Relaxed surfaces of ScSe4Cu4 (P-3m1)

Miller indices refer to the conventional cell with roughly a = 4.0 Å, c = 12.6 Å. A slab's termination, or an adsorbate's site, needn't be the most stable one. Unless it was free, the lattice is the bulk crystal's, which may come from another functional.

A (0001) slab (4 Cu, 1 Sc and 4 Se atoms), relaxed in r2SCAN:
9
Lattice="3.9013 0 0 -1.9507 3.3786 0 0 0 26.1303" pbc="T T F"
Se 0 2.252 7.993
Cu 1.951 1.126 8.476
Cu 0 2.252 10.349
Se 1.951 1.126 11.511
Sc 0 0 13.065
Se 0 2.252 14.619
Cu 1.951 1.126 15.782
Cu 0 2.252 17.654
Se 1.951 1.126 18.137

A (01-12) slab (16 Cu, 4 Sc and 16 Se atoms), relaxed in r2SCAN:
36
Lattice="3.9013 0 0 0 14.7109 0 0 0 27.0611" pbc="T T F"
Se 1.951 13.028 8.412
Se 0 5.305 8.561
Se 0 9.316 9.071
Cu 0 11.674 9.195
Sc 0 0.012 9.287
Se 1.951 1.888 9.327
Cu 1.951 5.976 9.543
Cu 0 3.312 9.809
Cu 1.951 10.081 10.151
Cu 0 7.224 10.388
Cu 1.951 12.732 10.783
Se 1.951 6.954 11.757
Se 0 14.294 11.815
Sc 1.951 1.588 12.023
Se 0 3.475 12.299
Se 1.951 10.955 12.348
Cu 1.951 4.857 12.817
Cu 1.951 8.714 13.397
Cu 0 10.652 13.664
Cu 0 14.509 14.244
Se 0 8.411 14.713
Se 1.951 1.181 14.762
Sc 0 3.068 15.039
Se 1.951 5.072 15.246
Se 0 12.413 15.304
Cu 0 6.635 16.278
Cu 1.951 12.143 16.673
Cu 0 9.285 16.911
Cu 1.951 1.343 17.252
Cu 0 13.391 17.518
Se 0 2.768 17.734
Sc 1.951 4.644 17.774
Cu 1.951 7.693 17.866
Se 1.951 10.05 17.99
Se 1.951 14.061 18.5
Se 0 6.339 18.649
